Relaxed structures from a DFT study of Al on Ga's site at the perfect basal screw dislocation in GaN (P63mc)

They can include metastable forms and reference structures, such as a clean host or a free molecule. Learned potentials proposed many of the starting structures, and made any amorphous part.

Carriers that the clean core traps (288 Ga and 288 N atoms, charge -1), relaxed in r2SCAN:
576
Lattice="16.6421 -15.5336 1.5917 16.5744 15.5336 -1.592 0 0 12.7345" pbc="T T T"
N 23.268 7.444 -0.687
Ga 10.365 8.082 -0.626
N 12.207 7.45 -0.474
Ga 21.432 8.092 -0.517
N 21.435 10.044 -0.495
Ga 12.21 10.668 -0.486
N 21.429 4.877 -0.407
Ga 12.219 5.499 -0.416
N 17.737 7.459 -0.408
Ga 15.898 8.092 -0.399
N 15.9 10.042 -0.401
Ga 17.739 10.681 -0.397
N 15.904 4.865 -0.314
Ga 17.74 5.509 -0.324
N 17.734 12.631 -0.322
Ga 15.896 13.266 -0.297
N 12.205 2.263 -0.183
Ga 21.403 2.926 -0.246
N 17.723 2.275 -0.136
Ga 15.892 2.915 -0.145
N 15.928 -0.318 0.137
Ga 17.756 0.329 0.113
N 21.445 -0.32 0.204
Ga 12.24 0.317 0.181
N 3.859 2.275 0.208
Ga 29.743 2.912 0.195
N 17.768 -2.903 0.324
Ga 15.929 -2.267 0.299
Ga 23.253 0.351 0.279
N 26.001 2.247 0.349
N 12.246 -2.918 0.39
Ga 21.463 -2.27 0.42
N 10.43 -0.325 0.377
Ga 10.412 -2.269 0.532
N 23.298 -2.894 0.631
Ga 7.61 2.902 0.562
N 7.613 4.853 0.612
Ga 26.051 5.489 0.628
N 10.404 -5.5 0.653
Ga 23.309 -4.849 0.657
N 27.013 -5.499 0.941
Ga 6.701 -4.849 0.938
Ga 24.202 8.085 0.883
N 6.69 -2.894 0.964
Ga 24.218 2.902 1.032
N 24.221 4.853 0.981
Ga 9.443 5.489 0.966
N 9.431 7.443 0.952
Ga 27.021 -2.269 1.062
N 20.5 7.462 1.09
Ga 13.134 8.086 1.125
N 13.138 10.035 1.111
Ga 20.505 10.68 1.113
N 28.854 -2.919 1.204
Ga 4.854 -2.271 1.175
N 27.038 -0.325 1.217
N 9.393 2.248 1.244
N 13.147 4.86 1.199
Ga 20.501 5.513 1.186
N 14.975 7.454 1.193
Ga 18.661 8.095 1.177
N 18.664 10.046 1.186
Ga 14.975 10.675 1.192
Ga 6.645 0.351 1.316
N 18.663 4.873 1.273
Ga 14.981 5.503 1.265
N 14.975 12.625 1.279
Ga 18.659 13.268 1.278
N 4.837 -0.32 1.391
Ga 28.848 0.317 1.413
N 20.468 2.275 1.386
Ga 13.135 2.912 1.399
Ga 18.645 2.922 1.434
N 32.536 -0.318 1.457
Ga 1.148 0.329 1.481
N 14.968 2.271 1.462
N 15.002 -13.263 1.724
N 18.685 -0.315 1.73
Ga 15 0.322 1.711
Ga 20.51 0.339 1.747
Ga 18.679 -12.612 1.752
N 13.176 -0.323 1.788
N 28.813 2.262 1.777
Ga 4.795 2.926 1.84
N 18.697 -10.661 1.912
Ga 15.015 -10.031 1.921
N 15.009 -2.909 1.907
Ga 18.692 -2.266 1.908
Ga 26.985 2.906 1.943
N 13.181 -10.674 1.986
Ga 20.535 -10.021 1.999
N 15.009 -8.08 1.993
Ga 18.695 -7.438 2.009
N 18.697 -5.488 1.999
Ga 15.009 -4.858 1.993
N 20.53 -2.902 2.012
Ga 13.17 -2.272 1.955
N 24.296 -0.313 2.023
Ga 9.445 0.319 1.96
N 6.589 2.242 2.025
N 20.534 -8.072 2.096
Ga 13.168 -7.447 2.061
N 13.172 -5.499 2.075
Ga 20.538 -4.854 2.073
N 9.465 -8.091 2.234
N 9.463 -2.907 2.166
Ga 24.248 -2.256 2.233
N 26.997 4.851 2.179
Ga 6.663 5.489 2.194
Ga 24.236 -7.449 2.302
N 24.242 -5.494 2.27
Ga 9.472 -4.857 2.258
N 7.634 -5.494 2.507
Ga 26.08 -4.857 2.52
Ga 7.64 -2.256 2.545
N 23.268 7.444 2.496
N 26.072 -2.908 2.612
N 10.389 4.851 2.598
Ga 23.272 5.489 2.583
Ga 10.365 8.082 2.558
N 12.207 7.45 2.71
Ga 21.432 8.092 2.667
N 21.435 10.044 2.688
Ga 12.21 10.668 2.697
N 3.921 -2.902 2.766
Ga 29.778 -2.272 2.823
N 7.687 -0.313 2.755
Ga 26.053 0.319 2.818
N 23.197 2.242 2.753
Ga 10.377 2.906 2.834
N 21.429 4.877 2.776
Ga 12.219 5.499 2.767
N 17.737 7.459 2.776
Ga 15.898 8.092 2.785
N 15.9 10.042 2.782
Ga 17.739 10.681 2.787
Ga 21.403 2.926 2.938
N 15.904 4.865 2.87
Ga 17.74 5.509 2.859
N 17.734 12.631 2.861
Ga 15.896 13.266 2.886
N 2.077 -0.315 3.047
N 29.784 -0.323 2.99
Ga 3.902 0.339 3.031
N 12.205 2.263 3.001
N 17.723 2.275 3.048
Ga 15.892 2.915 3.038
Ga 31.608 0.322 3.066
N 17.757 -13.259 3.322
Ga 15.926 -12.618 3.331
N 15.928 -0.318 3.32
Ga 17.756 0.329 3.296
N 21.446 -0.32 3.387
Ga 12.24 0.317 3.364
N 3.859 2.275 3.392
Ga 29.743 2.912 3.378
N 15.938 -10.668 3.499
Ga 17.774 -10.025 3.51
N 17.768 -2.903 3.508
Ga 15.929 -2.267 3.483
Ga 23.253 0.351 3.462
N 26.001 2.247 3.533
N 21.463 -10.657 3.593
Ga 12.253 -10.034 3.602
N 17.771 -8.075 3.594
Ga 15.931 -7.442 3.584
N 15.934 -5.492 3.587
Ga 17.772 -4.853 3.582
N 12.246 -2.918 3.573
Ga 21.463 -2.27 3.603
N 10.43 -0.325 3.561
N 12.241 -8.084 3.66
Ga 21.465 -7.442 3.702
N 21.469 -5.489 3.681
Ga 12.244 -4.865 3.672
Ga 10.412 -2.269 3.716
Ga 7.61 2.902 3.746
Ga 10.399 -7.451 3.811
N 10.404 -5.5 3.836
Ga 23.309 -4.849 3.84
N 23.298 -2.894 3.814
N 7.613 4.853 3.796
Ga 26.051 5.489 3.812
N 23.302 -8.09 3.873
N 27.013 -5.499 4.125
Ga 6.701 -4.849 4.121
N 6.69 -2.894 4.147
Ga 9.443 5.489 4.149
N 9.431 7.443 4.136
Ga 24.202 8.085 4.067
Ga 27.021 -2.269 4.246
Ga 24.218 2.903 4.216
N 24.221 4.853 4.165
N 20.5 7.462 4.274
Ga 13.134 8.086 4.309
N 13.138 10.035 4.294
Ga 20.505 10.68 4.296
N 28.854 -2.919 4.388
Ga 4.854 -2.271 4.358
N 27.038 -0.325 4.401
N 9.393 2.248 4.428
N 13.147 4.86 4.383
Ga 14.981 5.503 4.449
Ga 20.501 5.513 4.37
N 14.975 7.454 4.377
Ga 18.661 8.095 4.361
N 18.664 10.046 4.37
Ga 14.975 10.676 4.376
Ga 6.645 0.351 4.5
N 18.664 4.873 4.457
N 14.975 12.625 4.462
Ga 18.659 13.268 4.461
N 4.837 -0.32 4.574
N 32.536 -0.318 4.64
Ga 28.848 0.317 4.597
N 14.968 2.271 4.645
N 20.468 2.275 4.57
Ga 13.135 2.912 4.583
Ga 18.646 2.922 4.617
Ga 1.148 0.329 4.665
N 15.002 -13.263 4.908
Ga 18.679 -12.612 4.936
N 18.685 -0.316 4.914
Ga 15 0.322 4.895
Ga 20.51 0.339 4.93
N 13.176 -0.323 4.971
N 28.813 2.262 4.961
Ga 4.795 2.926 5.024
N 18.697 -10.661 5.096
Ga 15.015 -10.031 5.104
N 15.009 -2.909 5.091
Ga 13.17 -2.272 5.138
Ga 18.692 -2.266 5.092
Ga 9.445 0.319 5.143
Ga 26.985 2.906 5.127
N 13.181 -10.674 5.17
Ga 20.535 -10.021 5.183
N 15.009 -8.08 5.176
Ga 13.168 -7.447 5.244
Ga 18.695 -7.438 5.192
N 18.697 -5.488 5.183
Ga 15.009 -4.858 5.177
N 20.53 -2.902 5.196
N 24.295 -0.313 5.206
N 6.589 2.242 5.209
N 20.534 -8.072 5.279
N 13.172 -5.499 5.258
Ga 20.538 -4.854 5.256
N 9.463 -2.907 5.349
N 9.465 -8.091 5.417
Ga 9.472 -4.857 5.441
Ga 24.248 -2.256 5.417
N 26.997 4.851 5.363
Ga 6.663 5.489 5.378
Ga 24.236 -7.449 5.486
N 24.242 -5.494 5.454
N 7.634 -5.494 5.691
Ga 26.08 -4.857 5.703
Ga 7.64 -2.256 5.728
N 23.268 7.444 5.68
Ga 10.365 8.083 5.742
N 26.072 -2.907 5.796
N 10.389 4.851 5.781
Ga 23.272 5.489 5.767
N 3.921 -2.902 5.95
N 7.687 -0.313 5.939
N 23.197 2.242 5.936
N 12.207 7.45 5.893
Ga 21.432 8.092 5.851
N 21.435 10.044 5.872
Ga 12.21 10.668 5.881
Ga 29.778 -2.272 6.006
Ga 26.053 0.319 6.001
Ga 10.377 2.906 6.018
N 21.429 4.877 5.96
Ga 12.219 5.499 5.951
Ga 17.74 5.509 6.043
N 17.737 7.459 5.959
Ga 15.898 8.092 5.969
N 15.9 10.042 5.966
Ga 17.739 10.681 5.97
N 17.734 12.631 6.045
Ga 21.403 2.926 6.121
N 15.904 4.865 6.054
Ga 15.896 13.266 6.07
N 2.077 -0.315 6.231
N 29.784 -0.323 6.173
Ga 3.902 0.339 6.215
Ga 31.608 0.322 6.25
N 12.205 2.263 6.184
N 17.723 2.275 6.231
Ga 15.892 2.915 6.222
N 17.757 -13.259 6.505
Ga 15.926 -12.618 6.515
N 15.928 -0.318 6.504
Ga 12.24 0.317 6.548
Ga 17.756 0.329 6.48
N 21.445 -0.32 6.571
Ga 23.253 0.351 6.646
N 3.859 2.275 6.575
Ga 29.743 2.912 6.562
N 15.938 -10.668 6.683
Ga 17.774 -10.025 6.693
N 17.768 -2.903 6.692
Ga 15.929 -2.267 6.666
N 10.43 -0.325 6.744
N 26.001 2.247 6.717
N 21.463 -10.657 6.776
Ga 12.253 -10.034 6.786
N 12.241 -8.084 6.843
N 17.771 -8.075 6.777
Ga 15.931 -7.442 6.768
N 15.934 -5.492 6.77
Ga 17.772 -4.853 6.766
N 12.246 -2.918 6.757
Ga 21.463 -2.27 6.787
Ga 21.465 -7.442 6.886
N 21.469 -5.489 6.865
Ga 12.244 -4.865 6.856
Ga 10.412 -2.269 6.899
Ga 7.61 2.902 6.929
Ga 10.399 -7.451 6.995
N 10.404 -5.499 7.02
Ga 23.309 -4.848 7.024
N 23.298 -2.894 6.998
N 7.613 4.853 6.98
Ga 26.051 5.489 6.995
N 23.302 -8.09 7.057
N 27.013 -5.499 7.308
Ga 6.701 -4.849 7.305
N 6.69 -2.894 7.331
N 24.221 4.853 7.348
Ga 9.443 5.489 7.333
N 9.431 7.443 7.319
Ga 24.202 8.085 7.25
Ga 27.021 -2.269 7.429
Ga 24.218 2.902 7.399
Ga 4.854 -2.271 7.542
N 20.5 7.462 7.457
Ga 13.134 8.086 7.492
Ga 18.661 8.095 7.544
N 13.138 10.035 7.478
Ga 20.505 10.68 7.48
N 28.854 -2.919 7.572
N 27.038 -0.325 7.584
N 9.393 2.248 7.612
N 13.147 4.86 7.566
N 18.663 4.873 7.641
Ga 14.981 5.503 7.632
Ga 20.501 5.513 7.553
N 14.975 7.454 7.56
N 18.664 10.046 7.553
Ga 14.975 10.676 7.559
N 14.974 12.625 7.646
Ga 18.659 13.268 7.645
Ga 6.645 0.351 7.683
N 4.837 -0.32 7.758
N 32.536 -0.318 7.824
Ga 1.148 0.329 7.848
Ga 28.848 0.317 7.78
N 14.968 2.271 7.829
N 20.468 2.275 7.753
Ga 13.135 2.912 7.766
Ga 18.645 2.922 7.801
N 15.002 -13.263 8.092
Ga 18.679 -12.612 8.119
N 18.685 -0.315 8.097
Ga 15 0.322 8.078
Ga 20.51 0.339 8.114
N 28.813 2.262 8.144
N 13.176 -0.323 8.155
Ga 4.795 2.926 8.207
N 18.697 -10.661 8.279
Ga 15.015 -10.031 8.288
N 15.009 -2.909 8.274
Ga 13.17 -2.272 8.322
Ga 18.692 -2.266 8.275
Ga 9.445 0.319 8.327
Ga 26.985 2.906 8.311
N 13.181 -10.674 8.353
Ga 20.535 -10.021 8.366
N 15.009 -8.08 8.36
Ga 13.168 -7.447 8.428
Ga 18.695 -7.438 8.376
N 13.172 -5.499 8.442
N 18.697 -5.488 8.367
Ga 15.009 -4.858 8.361
Ga 20.538 -4.854 8.44
N 20.53 -2.902 8.379
N 24.295 -0.313 8.39
N 6.589 2.242 8.392
N 20.534 -8.072 8.463
N 9.463 -2.907 8.533
N 26.997 4.851 8.546
N 9.465 -8.091 8.601
N 24.242 -5.494 8.638
Ga 9.472 -4.857 8.625
Ga 24.248 -2.256 8.6
Ga 6.663 5.489 8.561
Ga 24.236 -7.449 8.67
N 7.634 -5.494 8.874
Ga 26.08 -4.857 8.887
Ga 7.64 -2.256 8.912
N 23.268 7.443 8.864
Ga 10.365 8.083 8.925
N 26.071 -2.907 8.979
N 10.389 4.851 8.965
Ga 23.272 5.489 8.951
Ga 21.432 8.092 9.034
N 3.921 -2.902 9.133
N 7.687 -0.313 9.123
N 23.197 2.242 9.12
N 21.429 4.877 9.144
Ga 12.219 5.499 9.134
N 12.207 7.45 9.077
N 17.737 7.459 9.143
N 15.9 10.042 9.149
N 21.435 10.044 9.055
Ga 12.21 10.668 9.064
Ga 29.778 -2.272 9.19
Ga 26.053 0.319 9.185
Ga 10.377 2.906 9.201
N 15.904 4.865 9.237
Ga 17.74 5.509 9.227
Ga 15.898 8.092 9.152
Ga 17.739 10.681 9.154
N 17.734 12.631 9.229
Ga 21.403 2.926 9.305
Ga 15.896 13.266 9.254
N 2.077 -0.315 9.415
N 29.784 -0.323 9.357
Ga 3.902 0.339 9.399
Ga 31.608 0.322 9.434
N 12.205 2.263 9.368
N 17.723 2.275 9.415
Ga 15.892 2.915 9.406
N 17.757 -13.259 9.689
Ga 15.926 -12.618 9.698
N 15.928 -0.318 9.688
Ga 12.24 0.317 9.731
Ga 17.756 0.329 9.664
Ga 29.743 2.912 9.746
N 21.445 -0.32 9.754
Ga 23.253 0.351 9.829
N 3.859 2.275 9.759
N 15.938 -10.668 9.866
Ga 17.774 -10.025 9.877
Ga 17.772 -4.853 9.95
N 12.246 -2.918 9.94
N 17.768 -2.903 9.875
Ga 15.929 -2.267 9.85
N 10.43 -0.325 9.928
N 26.001 2.247 9.9
N 21.463 -10.657 9.96
Ga 12.253 -10.034 9.969
N 12.241 -8.084 10.027
N 17.771 -8.075 9.961
Ga 15.931 -7.442 9.952
N 15.934 -5.492 9.954
N 21.469 -5.489 10.048
Ga 12.244 -4.865 10.039
Ga 21.462 -2.27 9.971
Ga 21.465 -7.442 10.069
Ga 10.412 -2.269 10.083
Ga 7.61 2.902 10.113
N 23.302 -8.09 10.24
Ga 10.399 -7.451 10.179
N 10.404 -5.499 10.204
Ga 23.309 -4.848 10.207
N 23.298 -2.894 10.182
N 7.613 4.853 10.163
Ga 26.051 5.489 10.179
Ga 24.202 8.085 10.434
N 27.013 -5.499 10.492
Ga 6.701 -4.849 10.488
N 6.69 -2.894 10.514
N 24.221 4.853 10.532
Ga 9.443 5.489 10.516
N 9.431 7.443 10.503
Ga 27.021 -2.269 10.613
Ga 24.218 2.902 10.583
N 20.5 7.462 10.641
Ga 4.854 -2.271 10.725
Ga 20.501 5.513 10.737
N 14.975 7.454 10.744
Ga 13.134 8.086 10.676
Ga 18.661 8.095 10.728
N 13.138 10.035 10.662
N 18.664 10.046 10.737
Ga 14.975 10.675 10.743
Ga 20.505 10.68 10.664
N 28.854 -2.919 10.755
N 27.038 -0.325 10.768
N 9.393 2.248 10.795
N 13.147 4.86 10.75
N 18.663 4.873 10.824
Ga 14.981 5.503 10.816
N 14.975 12.625 10.83
Ga 18.659 13.268 10.828
N 4.837 -0.32 10.941
Ga 6.645 0.351 10.867
N 20.468 2.275 10.937
Ga 13.135 2.912 10.95
N 32.536 -0.318 11.008
Ga 1.148 0.329 11.032
Ga 28.848 0.317 10.964
N 14.968 2.271 11.012
Ga 18.645 2.922 10.984
N 15.002 -13.263 11.275
Ga 18.679 -12.612 11.303
N 13.176 -0.323 11.338
N 18.685 -0.315 11.281
Ga 15 0.322 11.262
Ga 20.51 0.339 11.297
N 28.813 2.262 11.328
Ga 4.795 2.926 11.391
N 13.181 -10.674 11.537
N 18.697 -10.661 11.463
Ga 15.015 -10.031 11.472
N 15.009 -8.08 11.544
Ga 15.009 -4.858 11.544
N 15.008 -2.909 11.458
Ga 13.17 -2.272 11.506
Ga 18.692 -2.266 11.459
Ga 9.445 0.319 11.511
Ga 26.985 2.906 11.494
Ga 20.535 -10.021 11.55
N 20.534 -8.072 11.647
Ga 13.168 -7.447 11.612
Ga 18.695 -7.438 11.56
N 13.172 -5.499 11.626
N 18.697 -5.488 11.55
Ga 20.538 -4.854 11.624
N 20.53 -2.902 11.563
N 24.295 -0.313 11.574
N 6.589 2.242 11.576
N 9.463 -2.907 11.716
N 26.997 4.851 11.73
Ga 6.663 5.489 11.745
N 9.465 -8.091 11.785
N 24.242 -5.494 11.821
Ga 9.472 -4.857 11.808
Ga 24.248 -2.256 11.784
Ga 24.236 -7.449 11.853
N 7.634 -5.494 12.058
Ga 26.08 -4.857 12.071
Ga 7.64 -2.256 12.096
N 10.389 4.851 12.149
Ga 23.272 5.489 12.134
N 26.071 -2.907 12.163
N 3.921 -2.902 12.317
N 7.687 -0.313 12.306
N 23.197 2.242 12.304
Ga 29.778 -2.272 12.374
Ga 26.053 0.319 12.369
Ga 10.377 2.906 12.385
N 29.784 -0.323 12.541
N 2.077 -0.315 12.598
Ga 3.902 0.339 12.582
Ga 31.608 0.322 12.617
N 17.757 -13.259 12.873
Ga 15.926 -12.618 12.882
N 15.938 -10.668 13.05
N 21.463 -10.657 13.143
Ga 17.774 -10.025 13.061
N 17.771 -8.075 13.144
Ga 15.931 -7.442 13.135
N 15.934 -5.492 13.138
Ga 17.772 -4.853 13.133
Ga 12.253 -10.034 13.153
N 12.241 -8.084 13.211
N 21.469 -5.489 13.232
Ga 12.244 -4.865 13.223
Ga 21.465 -7.442 13.253
N 23.302 -8.09 13.424
Ga 10.399 -7.451 13.362
